Relaxed point defects in Sc2C3N6 (R-3c)

Each is one defect in a periodic cell, named by the atoms that it adds and removes. Nearby atoms may have rearranged, and its site needn't be the most stable one. Unless it was free, the lattice is the bulk crystal's, which may come from another functional.

N in place of one Sc atom (C18N37Sc11, charge -3, atomic moments summing to 0.7 μB), loosely relaxed in r2SCAN:
66
Lattice="-2.9793 -1.7201 -9.6534 -8.938 -5.1603 0 -8.938 5.1603 0" pbc="T T T"
Sc -11.899 -3.516 -9.6
Sc -5.934 -0.098 -9.645
Sc -8.944 1.676 -9.638
Sc -14.862 1.626 -9.548
N -10.773 -4.916 -8.511
N -13.745 -3.767 -8.52
N -7.762 0.265 -8.458
N -10.7 1.37 -8.502
N -7.764 -3.835 -8.353
N -17.26 -1.779 -8.416
N -11.31 -1.792 -8.376
N -5.324 -1.769 -8.444
N -13.68 0.227 -8.385
C -14.201 -3.518 -7.406
C -10.674 -5.172 -7.293
C -7.845 -0.011 -7.265
C -10.927 1.431 -7.275
C -7.976 -3.595 -7.173
C -11.004 -1.687 -7.191
C -5.179 -1.666 -7.208
C -16.969 -1.56 -7.248
C -13.693 -0.068 -7.204
N -14.697 -3.326 -6.319
N -10.534 -5.419 -6.133
N -16.683 -1.291 -6.093
N -7.875 -0.272 -6.078
N -11.161 1.455 -6.101
N -8.197 -3.397 -5.991
N -5.067 -1.551 -6.021
N -10.729 -1.544 -6.013
N -13.669 -0.378 -6.026
Sc -14.912 -1.719 -4.897
Sc -5.898 0.037 -4.895
Sc -8.961 -5.17 -4.774
Sc -8.899 -1.715 -4.85
Sc -11.901 0.019 -4.76
N -12.848 -4.41 -4.654
N -15.954 -0.242 -3.654
N -6.684 1.773 -3.663
N -9.477 -3.407 -3.572
N -13.088 -1.533 -3.628
N -7.105 -1.318 -3.581
N -10.102 -0.374 -3.568
N -4.156 0.127 -3.52
N -12.622 1.412 -3.419
N -9.808 3.87 -3.387
C -13.075 -1.848 -2.451
C -15.702 -0.122 -2.467
C -6.925 1.876 -2.474
C -9.813 -3.321 -2.403
C -7.094 -1.698 -2.424
C -9.823 -0.189 -2.394
C -3.745 0.015 -2.362
C -12.866 1.729 -2.291
C -9.968 3.439 -2.282
N -13.101 -2.168 -1.267
N -7.14 -2.08 -1.26
N -15.436 -0.033 -1.275
N -7.149 2.009 -1.276
N -10.125 -3.196 -1.23
N -9.516 -0.053 -1.221
N -3.564 -0.137 -1.173
N -13.125 2.075 -1.125
N -10.156 2.99 -1.138
Sc -14.911 1.694 -0.026
Sc -8.905 1.689 -0.012

N in place of one C atom (C17N37Sc12, charge +1), loosely relaxed in r2SCAN:
66
Lattice="-2.9793 -1.7201 -9.6534 -8.938 -5.1603 0 -8.938 5.1603 0" pbc="T T T"
Sc -11.929 -3.481 -9.593
Sc -6.04 -3.447 -9.555
Sc -11.849 -0.091 -9.617
Sc -8.933 1.708 -9.617
N -13.684 0.351 -8.45
N -10.724 -4.859 -8.393
N -13.716 -3.804 -8.416
N -7.795 -3.77 -8.425
N -11.294 -1.768 -8.381
N -17.263 -1.728 -8.432
N -5.383 -1.731 -8.422
N -7.743 0.325 -8.422
N -10.715 1.363 -8.405
C -16.959 -1.561 -7.261
C -13.715 0.011 -7.27
C -10.742 -5.183 -7.216
C -13.997 -3.601 -7.243
C -8.046 -3.557 -7.249
C -11.002 -1.595 -7.203
C -5.084 -1.577 -7.249
C -7.776 0.009 -7.241
C -11.004 1.563 -7.234
N -14.299 -3.441 -6.069
N -8.319 -3.389 -6.071
N -4.81 -1.38 -6.074
N -16.678 -1.345 -6.089
N -13.697 -0.326 -6.096
N -7.762 -0.31 -6.059
N -11.32 1.719 -6.062
N -10.714 -5.508 -6.032
N -10.736 -1.38 -6.033
Sc -8.88 -5.08 -4.853
Sc -14.89 -1.706 -4.892
Sc -3.059 -1.722 -4.944
Sc -8.935 -1.673 -4.842
Sc -11.926 0.008 -4.769
Sc -5.976 0.023 -4.778
N -9.539 -3.439 -3.597
N -13.125 -1.355 -3.592
N -7.149 -1.354 -3.564
N -16.109 -0.344 -3.601
N -10.141 -0.329 -3.555
N -4.144 -0.332 -3.612
N -6.561 1.75 -3.591
N -12.484 1.762 -3.582
N -10.082 3.756 -3.546
C -9.842 -3.295 -2.42
C -13.099 -1.72 -2.425
C -7.133 -1.712 -2.395
C -15.818 -0.156 -2.427
C -9.856 -0.151 -2.379
C -3.85 -0.165 -2.437
C -12.804 1.887 -2.407
C -6.879 1.879 -2.418
N -10.068 3.433 -2.418
N -13.123 -2.084 -1.258
N -15.504 -0.017 -1.254
N -3.523 -0.039 -1.264
N -10.091 3.11 -1.291
N -10.125 -3.115 -1.245
N -7.165 -2.07 -1.226
N -9.548 -0.008 -1.204
N -13.093 2.05 -1.23
N -7.175 2.055 -1.243
Sc -11.923 -3.442 -0.057
Sc -14.917 1.693 -0.061

Sc in place of one N atom (C18N35Sc13, charge +2), relaxed in r2SCAN:
66
Lattice="-2.9793 -1.7201 -9.6534 -8.938 -5.1603 0 -8.938 5.1603 0" pbc="T T T"
Sc -11.915 -3.35 -9.583
Sc -6.004 -3.415 -9.611
Sc -8.92 1.722 -9.589
N -10.923 -5.132 -8.555
N -4.969 -1.658 -8.611
N -10.933 1.744 -8.588
N -13.75 -3.688 -8.485
N -13.725 0.364 -8.469
N -7.773 -3.705 -8.381
N -17.269 -1.685 -8.422
N -11.273 -1.649 -8.402
N -7.747 0.325 -8.385
C -4.871 -1.519 -7.375
C -11.137 1.735 -7.363
C -10.843 -5.312 -7.326
C -14.048 -3.562 -7.301
C -13.749 -0.006 -7.298
C -8.073 -3.57 -7.197
C -10.996 -1.561 -7.208
C -16.98 -1.54 -7.239
C -7.796 -0.034 -7.206
N -4.781 -1.357 -6.179
N -11.359 1.708 -6.169
N -10.737 -5.496 -6.13
N -14.362 -3.478 -6.12
N -16.719 -1.351 -6.058
N -13.719 -0.368 -6.131
N -8.395 -3.472 -6.022
N -10.741 -1.437 -6.021
N -7.8 -0.385 -6.039
Sc -14.894 -1.752 -4.914
Sc -3.013 -1.735 -4.894
Sc -8.974 -1.76 -4.77
Sc -17.883 -0.008 -4.765
Sc -11.946 -0.019 -4.824
Sc -5.99 -0.004 -4.784
N -13.119 -1.385 -3.623
N -4.16 -0.357 -3.618
N -16.056 -0.345 -3.565
N -10.174 -0.328 -3.584
N -12.558 1.73 -3.626
N -6.54 1.715 -3.582
N -10.15 3.684 -3.617
N -7.154 -1.395 -3.547
N -9.451 -3.429 -3.29
C -3.861 -0.13 -2.452
C -13.095 -1.683 -2.442
C -7.122 -1.694 -2.363
C -15.911 -0.144 -2.38
C -9.897 -0.146 -2.411
C -12.836 1.889 -2.448
C -6.842 1.866 -2.406
C -10.057 3.541 -2.415
C -9.474 -3.879 -2.155
N -3.527 0.051 -1.285
N -13.093 2.088 -1.263
N -13.114 -1.98 -1.25
N -7.147 -2.013 -1.178
N -15.763 0.026 -1.154
N -9.592 0.006 -1.231
N -7.129 2.065 -1.229
N -9.994 3.391 -1.183
Sc -9.003 -5.006 -0.281
Sc -11.983 -3.364 -0.059
Sc -8.941 1.718 -0.066
Sc -5.914 -3.394 -0.044

Sc in place of one N atom (C18N35Sc13, charge +4), loosely relaxed in r2SCAN:
66
Lattice="-2.9793 -1.7201 -9.6534 -8.938 -5.1603 0 -8.938 5.1603 0" pbc="T T T"
Sc -6.021 -3.434 -9.582
Sc -8.916 1.704 -9.639
Sc -11.836 -3.283 -9.529
N -10.968 -5.187 -8.577
N -13.711 -3.8 -8.558
N -4.923 -1.666 -8.617
N -10.945 1.761 -8.585
N -17.263 -1.71 -8.471
N -13.704 0.353 -8.495
N -11.232 -1.613 -8.424
N -7.808 0.28 -8.429
N -7.793 -3.74 -8.35
C -14.014 -3.616 -7.373
C -4.849 -1.528 -7.371
C -10.864 -5.335 -7.338
C -16.974 -1.561 -7.293
C -13.726 -0.008 -7.32
C -11.123 1.738 -7.343
C -8.087 -3.575 -7.169
C -10.954 -1.508 -7.227
C -7.808 -0.04 -7.239
N -14.333 -3.48 -6.201
N -4.773 -1.376 -6.178
N -13.693 -0.36 -6.15
N -11.321 1.715 -6.157
N -10.739 -5.505 -6.148
N -16.713 -1.366 -6.108
N -7.76 -0.359 -6.066
N -8.408 -3.449 -5.99
N -10.7 -1.366 -6.05
Sc -14.872 -1.758 -4.978
Sc -17.851 -0.062 -4.872
Sc -8.923 -1.668 -4.826
Sc -3.016 -1.726 -4.846
Sc -11.953 -0.016 -4.808
Sc -5.955 0.02 -4.782
N -13.137 -1.387 -3.633
N -10.177 -0.377 -3.573
N -4.156 -0.353 -3.597
N -16.078 -0.332 -3.585
N -12.524 1.733 -3.613
N -6.539 1.744 -3.614
N -10.132 3.748 -3.602
N -7.162 -1.365 -3.538
N -9.534 -3.489 -3.083
C -13.105 -1.7 -2.458
C -7.119 -1.66 -2.353
C -9.901 -0.187 -2.402
C -15.971 -0.148 -2.398
C -3.882 -0.141 -2.422
C -12.814 1.884 -2.436
C -6.856 1.884 -2.44
C -10.03 3.599 -2.406
C -9.68 -3.585 -1.919
N -13.118 -2.01 -1.266
N -13.081 2.075 -1.251
N -7.155 2.076 -1.264
N -7.137 -1.98 -1.166
N -15.886 0.018 -1.16
N -9.605 -0.037 -1.219
N -3.57 0.025 -1.247
N -9.941 3.484 -1.17
Sc -5.913 -3.398 -0.07
Sc -8.961 1.698 -0.116
Sc -3.14 1.756 -0.034
Sc -8.899 5.116 -0.037

Sc in place of one N atom (C18N35Sc13, charge -2), loosely relaxed in r2SCAN:
66
Lattice="-2.9793 -1.7201 -9.6534 -8.938 -5.1603 0 -8.938 5.1603 0" pbc="T T T"
Sc -8.878 -5.126 -9.573
Sc -8.842 1.68 -9.548
N -4.859 -1.645 -8.707
N -10.882 -5.088 -8.571
N -10.868 1.668 -8.558
N -13.71 -3.69 -8.542
N -11.288 -1.665 -8.457
N -13.724 0.335 -8.473
N -7.783 0.26 -8.409
N -17.269 -1.73 -8.335
N -7.724 -3.775 -8.246
C -4.835 -1.504 -7.47
C -14.042 -3.568 -7.374
C -10.866 -5.272 -7.332
C -11.008 -1.582 -7.263
C -13.76 -0.022 -7.306
C -11.101 1.693 -7.346
C -7.822 -0.105 -7.238
C -8.047 -3.667 -7.053
C -17.027 -1.602 -7.126
N -4.805 -1.365 -6.263
N -14.388 -3.471 -6.197
N -11.357 1.699 -6.155
N -10.822 -5.455 -6.136
N -10.758 -1.467 -6.066
N -7.818 -0.467 -6.064
N -13.75 -0.373 -6.136
N -8.383 -3.585 -5.882
N -16.804 -1.439 -5.942
Sc -14.923 -1.758 -4.942
Sc -11.936 -0.045 -4.867
Sc -6.022 -0.041 -4.897
Sc -11.885 3.442 -4.839
Sc -8.996 -1.905 -4.626
Sc -9.061 -5.076 -4.228
N -13.059 -1.489 -3.707
N -4.235 -0.374 -3.667
N -15.828 -0.253 -3.568
N -10.187 -0.275 -3.634
N -12.642 1.653 -3.622
N -6.566 1.714 -3.623
N -7.108 -1.343 -3.546
N -10.33 3.692 -3.53
N -9.467 -3.286 -3.037
C -13.073 -1.715 -2.504
C -3.977 -0.199 -2.476
C -9.884 -0.078 -2.472
C -7.051 -1.699 -2.378
C -15.756 -0.098 -2.368
C -12.871 1.819 -2.433
C -6.845 1.886 -2.442
C -9.81 3.931 -2.364
C -10.021 -3.281 -1.781
N -13.148 -1.937 -1.302
N -3.717 -0.044 -1.293
N -9.529 0.093 -1.313
N -7.113 2.097 -1.265
N -7.036 -2.03 -1.198
N -13.094 2.014 -1.237
N -10.055 3.352 -1.163
N -15.694 0.03 -1.132
Sc -9.019 -5.079 -0.61
Sc -11.645 -3.375 -0.408
Sc -8.962 -1.707 -0.123
Sc -8.976 1.788 -0.126
Sc -2.951 -1.687 -0.021

Sc in place of one N atom (C18N35Sc13, charge -4), loosely relaxed in r2SCAN:
66
Lattice="-2.9793 -1.7201 -9.6534 -8.938 -5.1603 0 -8.938 5.1603 0" pbc="T T T"
Sc -17.79 -3.435 -9.639
Sc -5.974 -3.441 -9.606
Sc -17.847 -0.076 -9.64
N -10.919 -5.097 -8.717
N -4.91 -1.665 -8.659
N -10.866 1.643 -8.562
N -13.686 -3.706 -8.55
N -11.288 -1.705 -8.485
N -7.703 0.258 -8.473
N -17.252 -1.754 -8.412
N -13.732 0.305 -8.43
N -7.74 -3.842 -8.201
C -10.99 -5.324 -7.485
C -13.955 -3.582 -7.357
C -4.89 -1.555 -7.42
C -11.098 1.689 -7.352
C -11.009 -1.583 -7.295
C -7.769 -0.069 -7.293
C -16.943 -1.719 -7.209
C -13.771 -0.007 -7.249
C -8.061 -3.714 -7.003
N -11.037 -5.548 -6.308
N -14.236 -3.482 -6.169
N -4.867 -1.452 -6.209
N -11.353 1.714 -6.162
N -10.757 -1.427 -6.104
N -7.796 -0.401 -6.108
N -13.761 -0.307 -6.068
N -16.665 -1.668 -6.042
N -8.39 -3.596 -5.833
Sc -11.901 -0.022 -4.87
Sc -6.002 -0.007 -4.93
Sc -14.955 -1.66 -4.809
Sc -11.857 3.473 -4.832
Sc -8.994 -1.842 -4.646
Sc -8.974 -4.866 -3.656
N -12.927 -1.519 -3.722
N -4.236 -0.352 -3.654
N -10.085 -0.029 -3.733
N -7.067 -1.328 -3.603
N -12.646 1.662 -3.631
N -6.54 1.696 -3.613
N -15.818 -0.361 -3.487
N -10.375 3.77 -3.475
N -9.578 -2.889 -3.006
C -12.993 -1.76 -2.526
C -3.984 -0.211 -2.459
C -9.84 0.044 -2.544
C -7.022 -1.692 -2.435
C -12.859 1.824 -2.439
C -6.855 1.871 -2.444
C -16.188 0.007 -2.298
C -9.92 3.933 -2.271
C -10.037 -3.256 -1.768
N -9.552 0.096 -1.354
N -13.109 -2.007 -1.333
N -7.001 -2.026 -1.259
N -3.73 -0.089 -1.27
N -7.153 2.07 -1.272
N -13.067 2.013 -1.242
N -15.601 -0.047 -1.094
N -10.098 3.282 -1.109
Sc -17.812 0.024 -0.634
Sc -11.669 -3.407 -0.368
Sc -8.98 -1.758 -0.226
Sc -9 1.76 -0.108

Sc in place of one N atom (C18N35Sc13, charge +3, atomic moments summing to 0.6 μB), loosely relaxed in r2SCAN:
66
Lattice="-2.9793 -1.7201 -9.6534 -8.938 -5.1603 0 -8.938 5.1603 0" pbc="T T T"
Sc -6.01 -3.422 -9.603
Sc -8.942 1.728 -9.618
Sc -11.854 -3.287 -9.527
N -10.939 -5.14 -8.565
N -4.971 -1.651 -8.617
N -10.95 1.763 -8.595
N -13.735 -3.752 -8.534
N -13.721 0.362 -8.474
N -7.781 -3.718 -8.367
N -17.261 -1.693 -8.447
N -11.251 -1.618 -8.401
N -7.808 0.306 -8.398
C -4.869 -1.52 -7.376
C -11.139 1.74 -7.362
C -10.848 -5.32 -7.334
C -14.033 -3.596 -7.347
C -16.97 -1.551 -7.267
C -13.739 -0.006 -7.302
C -8.075 -3.57 -7.184
C -10.973 -1.532 -7.205
C -7.82 -0.038 -7.214
N -14.347 -3.485 -6.171
N -4.777 -1.366 -6.181
N -11.345 1.705 -6.169
N -10.732 -5.507 -6.142
N -16.706 -1.366 -6.084
N -13.702 -0.369 -6.136
N -8.395 -3.461 -6.006
N -10.721 -1.409 -6.022
N -7.785 -0.377 -6.045
Sc -14.873 -1.762 -4.94
Sc -3.01 -1.733 -4.876
Sc -8.953 -1.723 -4.786
Sc -17.861 -0.041 -4.828
Sc -11.948 -0.016 -4.81
Sc -5.967 0.002 -4.777
N -13.123 -1.384 -3.618
N -16.06 -0.351 -3.58
N -10.174 -0.354 -3.565
N -4.151 -0.354 -3.609
N -12.536 1.734 -3.621
N -6.538 1.722 -3.594
N -10.135 3.717 -3.615
N -7.156 -1.379 -3.536
N -9.467 -3.454 -3.217
C -13.103 -1.691 -2.44
C -7.122 -1.671 -2.351
C -9.896 -0.168 -2.393
C -15.919 -0.148 -2.397
C -3.868 -0.128 -2.439
C -12.824 1.892 -2.445
C -6.855 1.875 -2.422
C -10.055 3.553 -2.417
C -9.515 -3.817 -2.078
N -3.549 0.05 -1.267
N -13.089 2.09 -1.261
N -13.125 -1.995 -1.248
N -7.148 -1.986 -1.164
N -15.793 0.029 -1.169
N -9.595 -0.015 -1.211
N -7.154 2.077 -1.248
N -9.994 3.407 -1.184
Sc -8.964 -5.084 -0.195
Sc -5.913 -3.391 -0.058
Sc -8.957 1.725 -0.087
Sc -3.141 1.772 -0.023

Sc in place of one N atom (C18N35Sc13, charge +1, atomic moments summing to 0.7 μB), loosely relaxed in r2SCAN:
66
Lattice="-2.9793 -1.7201 -9.6534 -8.938 -5.1603 0 -8.938 5.1603 0" pbc="T T T"
Sc -11.906 -3.394 -9.649
Sc -5.998 -3.439 -9.615
Sc -8.9 1.719 -9.573
N -4.984 -1.675 -8.619
N -10.897 1.685 -8.572
N -10.911 -5.119 -8.542
N -13.744 -3.709 -8.512
N -13.714 0.346 -8.469
N -7.75 -3.73 -8.365
N -17.276 -1.697 -8.39
N -11.272 -1.693 -8.408
N -7.728 0.296 -8.415
C -4.884 -1.528 -7.387
C -11.115 1.71 -7.354
C -10.844 -5.29 -7.309
C -14.054 -3.556 -7.334
C -13.747 -0.006 -7.295
C -8.055 -3.588 -7.181
C -10.996 -1.584 -7.214
C -17.007 -1.538 -7.201
C -7.79 -0.057 -7.233
N -14.378 -3.446 -6.156
N -4.784 -1.358 -6.191
N -11.357 1.718 -6.161
N -10.752 -5.466 -6.112
N -13.727 -0.351 -6.123
N -7.812 -0.402 -6.063
N -8.379 -3.48 -6.01
N -10.745 -1.442 -6.028
N -16.764 -1.336 -6.021
Sc -14.927 -1.733 -4.927
Sc -3.013 -1.724 -4.903
Sc -11.928 -0.012 -4.834
Sc -6.023 0.01 -4.827
Sc -8.973 -1.802 -4.7
Sc -8.976 -5.094 -4.649
N -13.122 -1.384 -3.645
N -4.195 -0.357 -3.639
N -16.036 -0.315 -3.551
N -10.177 -0.284 -3.594
N -12.571 1.731 -3.628
N -6.549 1.737 -3.599
N -10.188 3.696 -3.602
N -7.125 -1.34 -3.543
N -9.461 -3.367 -3.271
C -13.094 -1.684 -2.464
C -3.923 -0.162 -2.46
C -7.072 -1.658 -2.363
C -15.88 -0.128 -2.363
C -9.894 -0.12 -2.422
C -12.838 1.87 -2.445
C -6.843 1.879 -2.419
C -10.078 3.547 -2.4
C -9.465 -3.837 -2.101
N -13.106 -1.985 -1.274
N -3.62 -0.005 -1.283
N -13.084 2.046 -1.254
N -7.07 -1.979 -1.179
N -9.58 0.013 -1.241
N -7.12 2.069 -1.24
N -9.999 3.359 -1.176
N -15.711 0.011 -1.139
Sc -9.021 -4.957 -0.326
Sc -11.95 -3.399 -0.114
Sc -8.926 1.703 -0.061
Sc -5.921 -3.406 -0.02

Sc in place of one N atom (C18N35Sc13, charge -1, atomic moments summing to 0.7 μB), loosely relaxed in r2SCAN:
66
Lattice="-2.9793 -1.7201 -9.6534 -8.938 -5.1603 0 -8.938 5.1603 0" pbc="T T T"
Sc -8.883 -5.127 -9.573
Sc -8.834 1.681 -9.544
N -4.865 -1.662 -8.691
N -10.9 -5.114 -8.58
N -10.899 1.719 -8.586
N -13.7 -3.722 -8.537
N -11.286 -1.676 -8.461
N -13.727 0.325 -8.473
N -7.731 0.244 -8.434
N -17.27 -1.731 -8.323
N -7.739 -3.771 -8.245
C -4.838 -1.515 -7.452
C -14.034 -3.586 -7.368
C -11.121 1.721 -7.367
C -10.869 -5.286 -7.337
C -11.004 -1.58 -7.27
C -7.792 -0.11 -7.261
C -13.763 -0.031 -7.305
C -8.068 -3.658 -7.057
C -17.036 -1.593 -7.115
N -14.384 -3.476 -6.196
N -4.808 -1.365 -6.247
N -11.36 1.701 -6.173
N -10.808 -5.458 -6.139
N -10.75 -1.448 -6.076
N -7.811 -0.461 -6.082
N -13.751 -0.381 -6.135
N -8.414 -3.571 -5.887
N -16.818 -1.422 -5.929
Sc -14.928 -1.759 -4.943
Sc -11.952 -0.03 -4.867
Sc -6.021 -0.04 -4.884
Sc -11.885 3.436 -4.846
Sc -8.998 -1.84 -4.711
Sc -9.032 -5.111 -4.264
N -13.071 -1.479 -3.7
N -4.235 -0.377 -3.658
N -7.137 -1.375 -3.558
N -10.189 -0.289 -3.64
N -15.836 -0.245 -3.568
N -12.636 1.663 -3.619
N -6.564 1.71 -3.62
N -10.327 3.71 -3.526
N -9.512 -3.29 -3.019
C -13.077 -1.708 -2.499
C -3.952 -0.189 -2.478
C -9.885 -0.088 -2.477
C -7.062 -1.7 -2.381
C -15.767 -0.098 -2.367
C -12.872 1.83 -2.431
C -6.84 1.884 -2.439
C -9.814 3.938 -2.352
C -9.969 -3.22 -1.796
N -13.137 -1.939 -1.297
N -3.655 -0.025 -1.303
N -9.53 0.089 -1.32
N -7.106 2.099 -1.261
N -7.041 -2.017 -1.198
N -13.102 2.027 -1.237
N -10.056 3.349 -1.163
N -15.697 0.026 -1.13
Sc -17.917 -0.03 -0.519
Sc -11.676 -3.367 -0.37
Sc -8.948 -1.695 -0.099
Sc -8.975 1.773 -0.123
Sc -2.966 -1.701 0.001

Sc in place of one N atom (C18N35Sc13, charge -3, atomic moments summing to 0.6 μB), relaxed in r2SCAN:
66
Lattice="-2.9793 -1.7201 -9.6534 -8.938 -5.1603 0 -8.938 5.1603 0" pbc="T T T"
Sc -17.778 -3.449 -9.632
Sc -17.825 -0.094 -9.646
Sc -14.916 1.707 -9.611
N -10.938 -5.147 -8.763
N -4.913 -1.676 -8.667
N -10.86 1.628 -8.566
N -13.662 -3.743 -8.539
N -11.292 -1.723 -8.472
N -7.634 0.237 -8.487
N -17.247 -1.771 -8.403
N -13.733 0.296 -8.443
N -7.749 -3.854 -8.217
C -11.008 -5.347 -7.521
C -4.895 -1.555 -7.426
C -11.101 1.691 -7.357
C -13.95 -3.597 -7.349
C -11.021 -1.585 -7.282
C -7.741 -0.083 -7.306
C -13.776 -0.008 -7.259
C -16.952 -1.717 -7.196
C -8.077 -3.699 -7.023
N -11.048 -5.536 -6.341
N -14.25 -3.477 -6.171
N -4.879 -1.438 -6.218
N -11.362 1.73 -6.168
N -10.773 -1.409 -6.094
N -7.812 -0.401 -6.121
N -13.77 -0.302 -6.077
N -16.687 -1.648 -6.027
N -8.416 -3.553 -5.859
Sc -11.933 0.023 -4.866
Sc -6.016 -0.004 -4.91
Sc -14.963 -1.65 -4.818
Sc -2.929 -1.673 -4.838
Sc -9.025 -1.798 -4.695
N -12.946 -1.488 -3.706
N -10.103 -0.011 -3.727
Sc -8.966 -4.868 -3.607
N -7.117 -1.342 -3.601
N -4.251 -0.346 -3.647
N -12.655 1.696 -3.641
N -6.544 1.705 -3.61
N -15.816 -0.313 -3.494
N -10.383 3.788 -3.477
N -9.651 -2.879 -3.012
C -12.985 -1.752 -2.516
C -3.968 -0.194 -2.462
C -9.846 0.033 -2.539
C -7.032 -1.677 -2.425
C -12.864 1.845 -2.448
C -6.852 1.864 -2.436
C -16.166 -0.008 -2.285
C -9.924 3.919 -2.271
C -9.938 -3.263 -1.778
N -13.063 -2.03 -1.325
N -3.674 -0.061 -1.282
N -9.548 0.053 -1.348
N -7.142 2.051 -1.26
N -6.994 -2.004 -1.248
N -13.066 2.021 -1.248
N -15.566 -0.084 -1.094
N -10.085 3.258 -1.116
Sc -17.769 -0.056 -0.617
Sc -11.704 -3.412 -0.298
Sc -8.932 -1.724 -0.154
Sc -9.003 1.749 -0.117

C in place of one N atom (C19N35Sc12, charge -1), relaxed in r2SCAN:
66
Lattice="-2.9793 -1.7201 -9.6534 -8.938 -5.1603 0 -8.938 5.1603 0" pbc="T T T"
Sc -5.96 -3.437 -9.613
Sc -8.936 1.719 -9.595
N -10.704 -4.821 -8.415
N -13.713 -3.755 -8.382
N -7.743 -3.787 -8.446
N -17.272 -1.714 -8.417
N -11.32 -1.708 -8.422
N -5.376 -1.738 -8.387
N -13.707 0.329 -8.416
N -7.764 0.357 -8.398
N -10.746 1.397 -8.417
C -8.017 -3.594 -7.27
C -11.012 -1.558 -7.25
C -10.741 -5.166 -7.245
C -13.984 -3.578 -7.208
C -16.954 -1.569 -7.243
C -5.062 -1.579 -7.219
C -13.731 -0.005 -7.24
C -7.774 0.016 -7.225
C -11.022 1.576 -7.241
N -10.732 -5.511 -6.071
N -8.311 -3.443 -6.097
N -16.665 -1.379 -6.072
N -10.728 -1.371 -6.073
N -13.709 -0.338 -6.064
N -7.737 -0.332 -6.052
N -11.323 1.715 -6.063
N -14.278 -3.442 -6.025
N -4.77 -1.377 -6.047
Sc -14.893 -1.718 -4.861
Sc -8.94 -1.745 -4.862
Sc -2.975 -1.714 -4.868
Sc -8.952 -5.126 -4.774
Sc -11.906 -0.012 -4.787
Sc -5.967 -0.002 -4.776
N -9.526 -3.426 -3.686
N -13.102 -1.375 -3.587
N -7.146 -1.371 -3.577
N -4.169 -0.352 -3.578
N -16.087 -0.345 -3.583
N -10.122 -0.323 -3.603
N -12.518 1.721 -3.598
N -6.564 1.734 -3.574
N -10.125 3.775 -3.586
C -9.828 -3.316 -2.472
C -13.093 -1.715 -2.41
C -7.103 -1.702 -2.399
C -3.916 -0.169 -2.393
C -15.808 -0.15 -2.409
C -9.843 -0.138 -2.427
C -12.812 1.853 -2.419
C -6.869 1.877 -2.4
C -10.105 3.445 -2.41
N -9.534 0.02 -1.255
C -10.107 -3.165 -1.242
N -13.14 -2.05 -1.237
N -7.099 -2.02 -1.221
N -15.497 -0.001 -1.236
N -3.649 -0.027 -1.211
N -13.085 2.026 -1.24
N -7.151 2.062 -1.225
N -10.132 3.106 -1.235
Sc -11.884 -3.436 -0.063
Sc -5.956 -3.439 -0.051
Sc -8.969 -1.763 -0.003
Sc -8.938 1.706 -0.042
